Relaxed point defects in Ga2AlSb3 (I-4m2)

Each is one defect in a periodic cell, named by the atoms that it adds and removes. Nearby atoms may have rearranged, and its site needn't be the most stable one. Unless it was free, the lattice is the bulk crystal's, which may come from another functional.

One Sb vacancy (Al9Ga18Sb26, charge -3), relaxed in r2SCAN:
53
Lattice="-6.5206 -6.5206 -9.2212 -6.5206 6.5206 -9.2212 6.5206 -6.5206 -9.2212" pbc="T T T"
Sb -6.52 -4.341 -23.045
Ga -2.211 -6.553 -21.537
Sb -4.391 -6.438 -19.927
Sb -4.394 -2.255 -19.918
Sb -8.648 -2.238 -19.929
Al -0.002 -8.704 -18.443
Al 0 -4.35 -18.439
Al -8.62 -0.02 -18.42
Al -4.423 -0.03 -18.419
Al -5.096 -4.361 -18.228
Al -7.945 -4.316 -18.23
Sb -2.399 -4.348 -16.953
Sb -2.191 -8.679 -16.899
Sb -10.85 -0.015 -16.901
Sb -2.191 -0.009 -16.903
Sb -6.522 -0.166 -16.776
Ga -6.49 -5.831 -15.767
Ga -6.548 -2.872 -15.787
Ga -2.217 -2.213 -15.359
Ga -10.856 2.172 -15.359
Ga -2.185 2.175 -15.357
Ga -2.21 -6.477 -15.35
Sb -4.409 -6.492 -13.876
Sb 0.007 -6.487 -13.862
Sb -8.628 -2.208 -13.886
Sb -4.426 -2.202 -13.901
Sb -0.006 -2.194 -13.857
Sb -8.67 2.17 -13.835
Sb -4.372 2.172 -13.835
Ga -4.311 -8.671 -12.312
Ga 4.313 -8.673 -12.31
Ga 0.004 -8.65 -12.296
Ga 4.293 -4.356 -12.321
Ga -4.294 -4.339 -12.321
Ga 0.001 -4.343 -12.282
Ga -4.312 -0.031 -12.314
Ga -0.005 -0.03 -12.29
Sb -6.521 -4.348 -10.797
Sb -6.522 -0.002 -10.777
Sb -6.52 4.346 -10.774
Sb -2.154 -4.332 -10.723
Sb 2.155 -4.343 -10.722
Sb -2.13 0.097 -10.694
Al -6.52 -6.512 -9.221
Al -2.096 -2.128 -9.193
Al 2.099 -2.137 -9.196
Sb -4.331 -2.162 -7.682
Sb -4.121 2.174 -7.733
Sb 0.003 -2.001 -7.547
Ga -0.001 -4.347 -6.257
Ga -4.299 0.04 -6.137
Ga -4.313 4.303 -6.13
Sb -2.095 0.022 -4.671

One Sb vacancy (Al9Ga18Sb26, charge -1), relaxed in r2SCAN:
53
Lattice="-6.5206 -6.5206 -9.2212 -6.5206 6.5206 -9.2212 6.5206 -6.5206 -9.2212" pbc="T T T"
Al -6.521 -6.516 -27.641
Ga -6.508 -5.781 -21.893
Ga -6.534 -2.89 -21.866
Ga -2.173 -6.544 -21.468
Ga -10.864 -2.152 -21.465
Ga -2.181 -2.148 -21.47
Sb -4.407 -6.449 -20.062
Sb -8.637 -2.243 -20.051
Sb -4.41 -2.236 -20.06
Al -4.363 -8.637 -18.514
Al -8.68 -0.061 -18.507
Al -4.363 -0.053 -18.51
Al 0.002 -8.702 -18.421
Al -4.282 -4.344 -18.428
Al 0 -4.349 -18.372
Sb -2.18 -8.622 -16.883
Sb -6.52 -4.353 -16.937
Sb -10.861 -0.083 -16.883
Sb -2.179 -0.075 -16.88
Sb -6.52 -0.035 -16.927
Sb -2.152 -4.349 -16.811
Ga -6.518 -6.502 -15.368
Ga -6.523 -2.203 -15.369
Ga -2.104 -6.506 -15.238
Ga 2.107 -6.511 -15.238
Ga -2.101 -2.193 -15.235
Ga 2.103 -2.197 -15.235
Sb -4.36 -6.521 -13.811
Sb -8.68 -2.176 -13.811
Sb -4.362 -2.183 -13.816
Sb -8.64 2.174 -13.777
Sb -4.4 2.173 -13.779
Sb 0.001 -6.734 -13.633
Sb 0 -1.963 -13.623
Ga 0 -4.353 -12.4
Ga -4.338 -4.351 -12.273
Ga 4.341 -4.347 -12.273
Ga -4.339 -0.03 -12.255
Sb -2.155 -4.355 -10.764
Sb 2.156 -4.346 -10.765
Sb -2.106 0.064 -10.849
Sb -6.519 -4.348 -10.742
Sb -6.514 0.007 -10.723
Sb -6.524 4.337 -10.724
Al -2.154 -2.125 -9.293
Al -2.238 2.165 -9.207
Sb -4.341 -2.111 -7.656
Sb 0.001 -2.148 -7.707
Sb -4.368 2.167 -7.59
Ga -4.085 -4.363 -6.316
Ga 4.082 -4.349 -6.323
Ga 0 -4.352 -6.223
Sb -2.157 0.005 -4.592

One Sb vacancy (Al9Ga18Sb26, charge -2, atomic moments summing to 0.5 μB), loosely relaxed in r2SCAN:
53
Lattice="-6.5206 -6.5206 -9.2212 -6.5206 6.5206 -9.2212 6.5206 -6.5206 -9.2212" pbc="T T T"
Ga -4.48 -4.366 -24.489
Ga -8.579 -4.34 -24.504
Ga -6.496 -5.742 -21.96
Ga -6.537 -2.929 -21.936
Ga -2.17 -6.518 -21.486
Ga -2.182 -2.179 -21.488
Sb -4.399 -6.461 -20.064
Sb -8.638 -2.234 -20.055
Sb -4.408 -2.23 -20.065
Al -4.342 -8.649 -18.509
Al -8.704 -0.052 -18.503
Al -4.339 -0.047 -18.505
Al 0.003 -8.685 -18.412
Al -4.282 -4.346 -18.438
Al 0.001 -4.345 -18.377
Al 0.001 -0.012 -18.406
Sb -2.176 -8.685 -16.866
Sb -6.52 -4.354 -16.933
Sb -10.863 -0.01 -16.86
Sb -6.52 -0.035 -16.937
Sb -2.173 -0.004 -16.854
Sb -2.152 -4.346 -16.81
Ga -6.519 -6.511 -15.363
Ga -6.521 -2.197 -15.364
Ga -2.097 -6.534 -15.278
Ga 2.099 -6.542 -15.278
Ga -2.091 -2.161 -15.272
Ga 2.093 -2.165 -15.276
Sb -4.347 -6.533 -13.82
Sb -8.695 -2.168 -13.821
Sb -4.345 -2.173 -13.821
Sb -8.702 2.171 -13.818
Sb -4.341 2.172 -13.815
Sb 0.002 -6.748 -13.652
Sb 0.002 -1.943 -13.639
Ga 0 -4.351 -12.442
Ga -4.345 -4.353 -12.285
Ga 4.346 -4.348 -12.286
Ga -4.339 -0.001 -12.269
Ga -4.342 4.339 -12.259
Sb -2.11 0.056 -10.852
Sb -2.151 -4.354 -10.78
Sb 2.151 -4.348 -10.78
Sb -6.52 -4.35 -10.739
Sb -6.514 0.015 -10.735
Sb -6.524 4.336 -10.737
Al -2.178 -2.133 -9.288
Al -2.238 2.167 -9.217
Sb 0 -2.152 -7.714
Sb -4.348 -2.181 -7.634
Sb -4.367 2.168 -7.588
Ga -0.001 -4.355 -6.22
Sb -2.172 -0.007 -4.6

One Sb vacancy (Al9Ga18Sb26, charge -4, atomic moments summing to 0.5 μB), relaxed in r2SCAN:
53
Lattice="-6.5206 -6.5206 -9.2212 -6.5206 6.5206 -9.2212 6.5206 -6.5206 -9.2212" pbc="T T T"
Sb -6.52 -4.344 -23.032
Ga -2.233 -6.578 -21.544
Ga -6.52 -2.158 -21.459
Sb -4.374 -6.388 -19.882
Sb -8.665 -2.285 -19.89
Sb -4.376 -2.286 -19.889
Al -8.628 -0.033 -18.432
Al -4.409 -0.033 -18.431
Al -8.013 -4.33 -18.058
Al -5.027 -4.339 -18.059
Sb -2.306 -4.346 -16.951
Sb -2.183 -8.672 -16.902
Sb -10.858 -0.019 -16.902
Sb -2.181 -0.014 -16.901
Sb -6.518 -0.173 -16.802
Ga -6.511 -5.765 -15.91
Ga -6.53 -2.952 -15.939
Ga -10.858 2.172 -15.36
Ga -2.183 2.177 -15.36
Ga -2.197 -6.471 -15.336
Ga -2.194 -2.218 -15.338
Sb -4.434 -6.49 -13.923
Sb -8.604 -2.208 -13.935
Sb -4.438 -2.202 -13.936
Sb 0 -6.515 -13.815
Sb 0 -2.165 -13.812
Sb -8.671 2.166 -13.838
Sb -4.37 2.172 -13.839
Ga -4.296 -4.342 -12.355
Ga 4.297 -4.347 -12.355
Ga -4.289 -8.65 -12.322
Ga 4.293 -8.656 -12.321
Ga 0.001 -4.341 -12.27
Ga -4.289 -0.05 -12.319
Ga -0.001 -0.004 -12.228
Sb -6.52 -4.347 -10.816
Sb -6.522 -0.002 -10.805
Sb -6.518 4.349 -10.804
Sb -2.17 -4.338 -10.725
Sb 2.171 -4.338 -10.725
Sb -2.146 0.133 -10.658
Al -6.519 -6.515 -9.238
Al -6.523 -2.178 -9.239
Al -2.109 -2.124 -9.206
Al 2.107 -2.123 -9.208
Al -6.521 2.172 -9.224
Sb -4.341 -2.156 -7.681
Sb -4.215 2.17 -7.73
Sb -0.001 -2.001 -7.573
Ga 0 -4.352 -6.262
Ga -4.325 0.044 -6.116
Ga -4.327 4.298 -6.117
Sb -2.087 0.026 -4.704

One Ga vacancy (Al9Ga17Sb27, charge -3), relaxed in r2SCAN:
53
Lattice="-6.5206 -6.5206 -9.2212 -6.5206 6.5206 -9.2212 6.5206 -6.5206 -9.2212" pbc="T T T"
Al -6.52 -6.52 -27.641
Ga -8.577 -4.367 -24.495
Ga -4.455 -4.374 -24.494
Sb -6.515 -4.724 -22.852
Ga -6.517 -2.327 -21.652
Ga -2.187 -10.841 -21.533
Ga -2.211 -6.523 -21.434
Sb -4.487 -6.518 -20.135
Sb -8.668 -2.22 -20.008
Sb -4.369 -2.212 -20.007
Al -4.299 -8.589 -18.492
Al -4.294 -4.448 -18.492
Al -0.002 -8.694 -18.402
Al 0.001 -4.344 -18.402
Sb -6.52 -4.368 -16.961
Sb -2.179 -8.731 -16.857
Sb -2.175 -4.304 -16.853
Sb -10.846 -0.008 -16.89
Sb -6.519 -0.005 -16.93
Sb -2.193 -0.001 -16.89
Ga -2.134 -6.519 -15.358
Ga 2.134 -6.521 -15.358
Ga -6.523 -2.204 -15.387
Ga -2.059 -2.15 -15.264
Ga 2.051 -2.158 -15.264
Sb -4.339 -6.524 -13.834
Sb 0 -6.515 -13.767
Sb -8.705 -2.139 -13.847
Sb -4.343 -2.144 -13.846
Sb -8.699 2.137 -13.846
Sb -4.335 2.133 -13.845
Sb -0.006 -1.779 -13.611
Ga -0.003 -4.188 -12.425
Ga -4.334 -4.325 -12.311
Ga -8.706 4.32 -12.313
Ga -4.332 4.315 -12.313
Ga -4.311 -0.008 -12.211
Sb -2.035 -0.015 -10.912
Sb -6.521 -4.343 -10.77
Sb -2.152 -4.313 -10.781
Sb 2.149 -4.304 -10.784
Sb -6.519 4.345 -10.771
Sb -6.521 0.002 -10.739
Al -2.182 -6.529 -9.273
Al 2.185 -6.519 -9.274
Al -2.227 -2.079 -9.264
Al -2.222 2.062 -9.274
Sb 0 -2.162 -7.736
Sb -4.348 -2.215 -7.631
Sb -4.341 2.212 -7.636
Ga 0.004 -4.328 -6.164
Ga 0.001 -0.004 -6.161
Sb -2.18 0.001 -4.614

One Ga vacancy (Al9Ga17Sb27, charge -2, atomic moments summing to 0.5 μB), relaxed in r2SCAN:
53
Lattice="-6.5206 -6.5206 -9.2212 -6.5206 6.5206 -9.2212 6.5206 -6.5206 -9.2212" pbc="T T T"
Ga -8.567 -4.367 -24.509
Ga -4.466 -4.372 -24.507
Sb -6.518 -4.724 -22.833
Ga -6.518 -2.322 -21.657
Ga -2.187 -10.849 -21.532
Ga -2.204 -6.522 -21.506
Sb -4.432 -6.52 -20.068
Sb -8.667 -2.205 -20.013
Sb -4.371 -2.197 -20.013
Al -4.306 -8.638 -18.473
Al -4.305 -4.4 -18.474
Al 0 -8.699 -18.421
Al 0 -4.338 -18.417
Al 0 0 -18.422
Sb -2.165 -8.723 -16.855
Sb -6.52 -4.36 -16.939
Sb -2.164 -4.311 -16.85
Sb -10.852 -0.006 -16.885
Sb -6.52 -0.007 -16.931
Sb -2.189 -0.001 -16.885
Ga -2.132 -6.519 -15.354
Ga 2.132 -6.521 -15.354
Ga -6.522 -2.192 -15.387
Ga 2.041 -2.154 -15.277
Ga -2.049 -2.149 -15.276
Sb -8.713 -2.158 -13.856
Sb -4.333 -2.162 -13.854
Sb -8.709 2.156 -13.856
Sb -4.328 2.154 -13.857
Sb -4.34 -6.526 -13.837
Sb 0 -6.516 -13.762
Sb -0.003 -1.779 -13.592
Ga -0.002 -4.193 -12.431
Ga -4.336 -4.335 -12.31
Ga -4.316 -0.004 -12.285
Ga -8.704 4.327 -12.312
Ga -4.334 4.322 -12.312
Sb -6.522 -4.349 -10.774
Sb -2.151 -4.329 -10.788
Sb 2.148 -4.321 -10.789
Sb -6.52 0.004 -10.752
Sb -2.088 -0.01 -10.846
Sb -6.519 4.35 -10.774
Al -2.185 -6.529 -9.268
Al 2.186 -6.521 -9.268
Al -2.214 -2.127 -9.25
Al -2.215 2.111 -9.254
Sb 0 -2.174 -7.716
Sb -4.357 -2.206 -7.632
Sb -4.354 2.206 -7.632
Ga 0.002 -4.344 -6.165
Ga 0 -0.006 -6.159
Sb -2.181 0 -4.615

One Al vacancy (Al8Ga18Sb27, charge -3), relaxed in r2SCAN:
53
Lattice="-6.5206 -6.5206 -9.2212 -6.5206 6.5206 -9.2212 6.5206 -6.5206 -9.2212" pbc="T T T"
Sb -6.519 -4.363 -23.12
Ga -6.523 -2.204 -21.548
Sb -4.342 -6.523 -19.999
Sb -4.344 -2.152 -20.002
Sb -8.704 -2.145 -20.003
Al -8.703 -4.326 -18.448
Al -4.335 -4.333 -18.447
Al -8.738 0.004 -18.367
Al -4.302 -0.004 -18.365
Sb -11.048 -0.001 -17.084
Sb -1.991 -0.01 -17.085
Sb -2.144 -8.739 -16.916
Sb -6.519 -4.346 -16.887
Sb -2.148 -4.319 -16.911
Sb -6.521 0.002 -16.88
Ga -2.18 -6.532 -15.407
Ga -10.819 -2.054 -15.428
Ga -2.211 -2.062 -15.43
Ga -2.213 2.047 -15.431
Ga -10.824 2.053 -15.429
Ga -6.515 -2.166 -15.32
Ga -6.519 2.166 -15.315
Sb 0.003 -6.524 -13.858
Sb 0.005 -2.163 -13.9
Sb -4.324 -6.52 -13.81
Sb -8.697 -2.205 -13.803
Sb -4.333 -2.202 -13.804
Sb -8.702 2.211 -13.8
Sb -4.335 2.214 -13.802
Ga 0.006 -4.323 -12.328
Ga -8.655 0.001 -12.308
Ga -4.377 0.005 -12.31
Ga 0.003 -0.004 -12.338
Ga -8.577 -4.357 -12.217
Ga -4.452 -4.352 -12.218
Ga -8.583 4.357 -12.207
Ga -4.467 4.36 -12.209
Sb -2.175 -4.367 -10.783
Sb 2.187 -4.375 -10.782
Sb -2.171 0.004 -10.778
Sb -6.516 0.007 -10.721
Sb -6.511 -4.673 -10.579
Sb -6.527 4.693 -10.558
Al -6.515 -2.299 -9.332
Al -6.52 2.308 -9.325
Al -2.18 -2.188 -9.226
Al 2.187 -2.194 -9.227
Sb -4.367 -2.212 -7.692
Sb 0.004 -2.176 -7.666
Sb -4.369 2.211 -7.69
Ga -4.336 -0.002 -6.187
Ga 0.003 -0.001 -6.1
Sb -2.192 -0.002 -4.59

One Al vacancy (Al8Ga18Sb27, charge -2, atomic moments summing to 0.5 μB), relaxed in r2SCAN:
53
Lattice="-6.5206 -6.5206 -9.2212 -6.5206 6.5206 -9.2212 6.5206 -6.5206 -9.2212" pbc="T T T"
Sb -6.52 -4.355 -23.098
Sb -4.34 -6.521 -20.001
Sb -8.711 -2.162 -20.011
Sb -4.332 -2.167 -20.011
Al -8.704 -4.333 -18.446
Al -4.336 -4.338 -18.445
Al -8.737 0.002 -18.429
Al -4.299 -0.002 -18.429
Sb -11.009 -0.002 -17.012
Sb -2.025 -0.015 -17.016
Sb -2.143 -8.726 -16.919
Sb -6.52 -4.353 -16.89
Sb -2.145 -4.334 -16.915
Sb -6.518 0.002 -16.887
Ga -2.182 -6.533 -15.402
Ga -10.832 -2.101 -15.411
Ga -2.198 -2.112 -15.411
Ga -10.836 2.1 -15.412
Ga -2.203 2.088 -15.417
Ga -6.518 -6.521 -15.322
Ga -6.515 -2.172 -15.341
Ga -6.518 2.175 -15.338
Sb 0.002 -6.526 -13.857
Sb 0.005 -2.174 -13.873
Sb -4.329 -6.52 -13.805
Sb -8.688 -2.196 -13.805
Sb -4.345 -2.197 -13.805
Sb -8.69 2.208 -13.802
Sb -4.344 2.206 -13.806
Ga -0.002 -8.713 -12.326
Ga 0.005 -4.34 -12.327
Ga -8.656 0.005 -12.309
Ga -4.377 0.005 -12.31
Ga 0.003 -0.003 -12.331
Ga -8.568 -4.352 -12.231
Ga -4.462 -4.353 -12.228
Ga -8.572 4.361 -12.22
Ga -4.473 4.358 -12.223
Sb -2.186 -4.354 -10.79
Sb 2.195 -4.358 -10.791
Sb -2.175 0.004 -10.78
Sb -6.517 0.008 -10.723
Sb -6.516 -4.673 -10.563
Sb -6.521 4.694 -10.546
Al -6.517 -2.294 -9.34
Al -6.52 2.306 -9.334
Al -2.18 -2.182 -9.226
Al 2.187 -2.187 -9.227
Sb -4.372 -2.197 -7.698
Sb 0.004 -2.167 -7.67
Sb -4.373 2.196 -7.693
Ga -4.335 -0.003 -6.181
Sb -2.188 0.002 -4.585

One interstitial Sb atom (Al9Ga18Sb28, charge +1), loosely relaxed in r2SCAN:
55
Lattice="-6.5206 -6.5206 -9.2212 -6.5206 6.5206 -9.2212 6.5206 -6.5206 -9.2212" pbc="T T T"
Sb -7.008 -4.521 -22.726
Ga -2.186 -6.586 -21.462
Ga -6.568 -2.184 -21.509
Ga -10.929 -2.111 -21.409
Sb -4.4 -2.229 -19.997
Sb -4.325 -6.587 -19.915
Sb -8.726 -2.078 -19.93
Al -4.375 -4.375 -18.417
Al -0.042 -4.35 -18.423
Al -8.69 -4.282 -18.419
Al -4.461 -0.077 -18.43
Al -0.092 0.015 -18.318
Sb -2.207 -4.398 -16.87
Sb -6.535 -4.338 -16.864
Sb -10.825 -0.144 -16.892
Sb -2.338 -0.07 -16.853
Sb -2.131 -8.765 -16.768
Sb -6.563 0.019 -16.819
Sb 0.415 -11.031 -16.086
Ga -6.506 -6.494 -15.316
Ga -2.2 -6.544 -15.305
Ga -6.552 -2.178 -15.323
Ga -2.253 -2.232 -15.328
Ga -6.605 2.205 -15.312
Ga 2.172 -2.238 -15.243
Ga -2.533 2.063 -15.234
Sb 0.008 -6.569 -13.84
Sb -4.358 -6.505 -13.766
Sb -0.046 -2.255 -13.825
Sb -8.696 -2.22 -13.762
Sb -4.396 -2.166 -13.779
Sb -8.666 2.173 -13.705
Sb -4.579 2.221 -13.685
Ga 4.315 -8.646 -12.253
Ga 0.024 -4.414 -12.285
Ga -4.363 -4.329 -12.258
Ga -4.394 -0.002 -12.251
Ga 4.35 -4.376 -12.217
Ga 0.048 -0.198 -12.21
Sb -2.152 -4.261 -10.781
Sb -2.152 0.113 -10.814
Sb -6.514 -4.366 -10.703
Sb 2.165 -4.397 -10.717
Sb -6.547 -0.046 -10.694
Sb -6.59 4.389 -10.684
Al -1.924 -2.02 -9.351
Al -2.122 -6.388 -9.211
Al -6.449 -2.217 -9.119
Al 2.245 -2.244 -9.146
Sb -4.064 -1.839 -7.915
Sb -4.366 2.211 -7.682
Sb 0.075 -2.149 -7.618
Ga -3.621 -4.019 -6.545
Ga -4.309 0.076 -6.095
Sb -2.157 0.02 -4.573

One interstitial Sb atom (Al9Ga18Sb28, charge +3), relaxed in r2SCAN:
55
Lattice="-6.5206 -6.5206 -9.2212 -6.5206 6.5206 -9.2212 6.5206 -6.5206 -9.2212" pbc="T T T"
Sb -6.517 -4.345 -22.918
Ga -2.204 -6.561 -21.477
Sb -4.346 -6.511 -19.94
Sb -8.697 -2.183 -19.937
Sb -4.343 -2.185 -19.936
Al -8.681 -4.348 -18.389
Al -4.361 -4.35 -18.388
Al -0.001 -4.349 -18.371
Al -8.645 0.006 -18.429
Al -4.392 0.006 -18.429
Sb -2.18 -4.351 -16.869
Sb -0.012 -10.872 -16.789
Sb -2.231 -8.636 -16.833
Sb -6.521 -4.351 -16.85
Sb -10.815 -0.061 -16.832
Sb -2.221 -0.063 -16.83
Sb -6.517 -0.031 -16.835
Ga -6.522 2.166 -15.369
Ga -6.522 -6.505 -15.315
Ga -2.165 -6.46 -15.258
Ga 2.164 -6.459 -15.26
Ga -6.522 -2.2 -15.314
Ga -2.164 -2.244 -15.258
Ga 2.163 -2.24 -15.262
Ga -10.68 2.173 -15.2
Ga -2.365 2.17 -15.191
Sb -4.364 -6.519 -13.784
Sb 0 -6.49 -13.766
Sb -8.681 -2.18 -13.787
Sb -4.362 -2.18 -13.787
Sb 0 -2.203 -13.766
Sb -8.569 2.169 -13.703
Sb -4.478 2.169 -13.699
Ga -4.316 -8.661 -12.255
Ga 4.316 -8.663 -12.255
Ga 4.287 -4.35 -12.27
Ga -4.291 -4.349 -12.268
Ga -4.321 -0.042 -12.253
Ga 0 -8.617 -12.221
Ga -0.001 -4.347 -12.23
Ga -0.003 -0.076 -12.223
Sb -6.523 -4.348 -10.77
Sb -6.523 0.071 -10.792
Sb -6.521 4.272 -10.794
Sb -2.162 -4.347 -10.722
Sb 2.16 -4.348 -10.722
Sb -2.18 0.01 -10.717
Al -6.528 -2.032 -9.264
Al -6.516 6.372 -9.265
Al -2.132 -2.179 -9.207
Al 2.119 -2.179 -9.209
Sb -0.007 -2.154 -7.614
Sb -4.305 -2.115 -7.612
Sb -4.342 2.17 -7.649
Sb -2.158 0 -4.563

One interstitial Sb atom (Al9Ga18Sb28, charge -1), relaxed in r2SCAN:
55
Lattice="-6.5206 -6.5206 -9.2212 -6.5206 6.5206 -9.2212 6.5206 -6.5206 -9.2212" pbc="T T T"
Ga -8.637 -4.354 -24.529
Sb -6.459 -4.403 -23.084
Ga -6.472 -6.533 -21.492
Sb -4.306 -6.507 -19.958
Sb -8.757 -2.168 -20.007
Sb -5.758 -2.171 -19.417
Sb -2.862 -2.179 -19.416
Al -4.318 -4.309 -18.452
Al -4.302 -8.694 -18.39
Al -8.624 -4.32 -18.42
Al -0.004 -4.319 -18.428
Al -8.615 -0.022 -18.414
Al -4.305 -0.043 -18.449
Al 0.006 -0.023 -18.423
Sb -10.828 -0.023 -16.916
Sb -2.127 -8.69 -16.84
Sb -6.464 -4.406 -16.829
Sb -2.161 -4.403 -16.834
Sb -6.455 0.058 -16.825
Sb -2.152 0.062 -16.828
Ga -2.135 -2.173 -15.35
Ga -6.486 -6.513 -15.308
Ga -2.121 -6.506 -15.305
Ga -10.827 -2.178 -15.346
Ga -6.479 -2.174 -15.346
Ga -6.481 2.166 -15.306
Sb 0.063 -6.468 -13.862
Sb -8.669 2.118 -13.866
Sb -4.304 -6.522 -13.809
Sb -8.651 -2.176 -13.815
Sb -4.307 -2.174 -13.798
Sb 0.038 -2.174 -13.818
Sb -4.3 2.177 -13.809
Ga -0.106 -8.699 -12.545
Ga -4.313 -8.692 -12.333
Ga -4.302 -4.352 -12.275
Ga -8.662 -4.342 -12.27
Ga 0.05 -4.339 -12.271
Ga -8.661 -0.01 -12.273
Ga -4.305 0.005 -12.277
Sb -6.393 4.35 -10.795
Sb -6.483 -4.358 -10.748
Sb -2.122 -4.36 -10.742
Sb 2.214 -4.363 -10.734
Sb -6.485 0.013 -10.748
Sb -2.126 0.015 -10.744
Al -6.5 -2.173 -9.207
Al -2.105 -2.172 -9.205
Sb -4.303 -2.176 -7.686
Sb -4.316 2.19 -7.699
Sb 0.044 -2.174 -7.618
Ga -4.303 -4.374 -6.184
Ga -4.305 0.022 -6.186
Sb -2.147 0.054 -4.646
Ga -2.01 -2.173 -3.328

One interstitial Sb atom (Al9Ga18Sb28, charge +2, atomic moments summing to 0.5 μB), relaxed in r2SCAN:
55
Lattice="-6.5206 -6.5206 -9.2212 -6.5206 6.5206 -9.2212 6.5206 -6.5206 -9.2212" pbc="T T T"
Sb -6.522 -4.35 -22.978
Ga -2.19 -6.553 -21.471
Ga -10.856 -2.15 -21.467
Ga -2.188 -2.15 -21.468
Sb -4.359 -6.504 -19.969
Sb -8.684 -2.193 -19.968
Sb -4.358 -2.193 -19.967
Al -0.005 -8.567 -18.401
Al -8.677 -4.348 -18.402
Al -4.366 -4.35 -18.403
Al -0.001 -4.347 -18.382
Al 0.002 -0.119 -18.392
Al -8.625 -0.025 -18.429
Al -4.416 -0.025 -18.43
Sb -2.188 -4.352 -16.874
Sb -6.521 -4.35 -16.85
Sb -0.004 -10.865 -16.801
Sb -2.274 -8.598 -16.846
Sb -10.768 -0.101 -16.843
Sb -2.273 -0.101 -16.842
Sb -6.52 -0.043 -16.827
Ga -6.522 2.166 -15.368
Ga -6.521 -6.495 -15.297
Ga -2.196 -6.456 -15.261
Ga 2.194 -6.457 -15.262
Ga -6.521 -2.207 -15.296
Ga -2.196 -2.247 -15.262
Ga 2.194 -2.247 -15.263
Ga -10.663 2.169 -15.265
Ga -2.383 2.17 -15.264
Sb -4.37 -6.505 -13.753
Sb -0.001 -6.487 -13.793
Sb -8.675 -2.197 -13.757
Sb -4.367 -2.196 -13.758
Sb -0.001 -2.211 -13.794
Sb -8.577 2.17 -13.716
Sb -4.467 2.17 -13.715
Ga -0.001 -8.639 -12.273
Ga -0.003 -0.062 -12.272
Ga 4.293 -4.351 -12.222
Ga -4.295 -4.348 -12.221
Ga -0.001 -4.349 -12.24
Ga -4.335 -0.033 -12.249
Sb -6.523 0.046 -10.76
Sb -6.523 4.307 -10.753
Sb -6.522 -4.346 -10.734
Sb -2.146 -4.348 -10.699
Sb 2.144 -4.347 -10.699
Sb -2.166 0.018 -10.746
Al -2.107 -2.15 -9.208
Al 2.099 -2.15 -9.208
Sb -4.335 2.169 -7.653
Sb -4.254 -2.08 -7.624
Sb -0.004 -2.142 -7.603
Sb -2.154 0.015 -4.534

One interstitial Al atom (Al10Ga18Sb27, charge +3), relaxed in r2SCAN:
55
Lattice="-6.5206 -6.5206 -9.2212 -6.5206 6.5206 -9.2212 6.5206 -6.5206 -9.2212" pbc="T T T"
Al -6.516 -6.51 -27.644
Ga -8.659 -4.348 -24.573
Ga -4.368 -4.345 -24.58
Sb -6.514 -4.345 -23.046
Ga -6.512 -6.524 -21.558
Sb -4.347 -6.557 -20.023
Sb -8.624 -2.16 -19.951
Sb -4.348 -2.141 -20.014
Al -4.287 -4.353 -18.556
Al -8.649 -4.34 -18.458
Sb -2.044 -4.35 -17.033
Sb -2.203 -8.739 -16.942
Sb -10.881 0.015 -16.886
Sb -6.53 0.043 -16.934
Sb -2.205 0.034 -16.931
Sb -6.411 -4.348 -16.783
Ga -2.15 -6.582 -15.419
Ga 2.14 -6.549 -15.372
Ga -2.157 -2.122 -15.401
Ga 2.137 -2.146 -15.369
Ga -6.569 2.174 -15.361
Al -4.138 -4.335 -15.303
Ga -6.627 -2.053 -15.333
Sb -4.347 2.183 -13.895
Sb -4.421 -6.593 -13.786
Sb -0.028 -6.511 -13.843
Sb -8.764 -2.157 -13.802
Sb -0.027 -2.192 -13.836
Sb -4.423 -2.079 -13.768
Sb -8.718 2.179 -13.842
Ga 0.011 -8.692 -12.33
Ga -0.03 -4.355 -12.324
Ga 4.314 -4.349 -12.321
Ga -8.7 0.031 -12.322
Ga -8.702 4.322 -12.317
Ga -4.409 -4.344 -12.222
Ga -4.297 0.172 -12.18
Ga -4.293 4.199 -12.188
Sb 2.141 -4.352 -10.816
Sb -6.589 -4.344 -10.754
Sb -2.184 -4.346 -10.793
Sb -6.528 -0.021 -10.776
Sb -6.523 4.388 -10.782
Sb -2.101 -0.001 -10.728
Al 2.154 -6.5 -9.253
Al 2.154 -2.199 -9.262
Al -6.278 2.186 -9.314
Al -2.21 -6.492 -9.212
Al -6.513 -2.176 -9.208
Al -2.207 -2.196 -9.217
Sb -4.358 -2.186 -7.67
Sb -0.008 -2.221 -7.72
Sb -4.231 2.175 -7.626
Ga -0.106 -0.124 -6.12
Sb -2.242 -0.015 -4.584
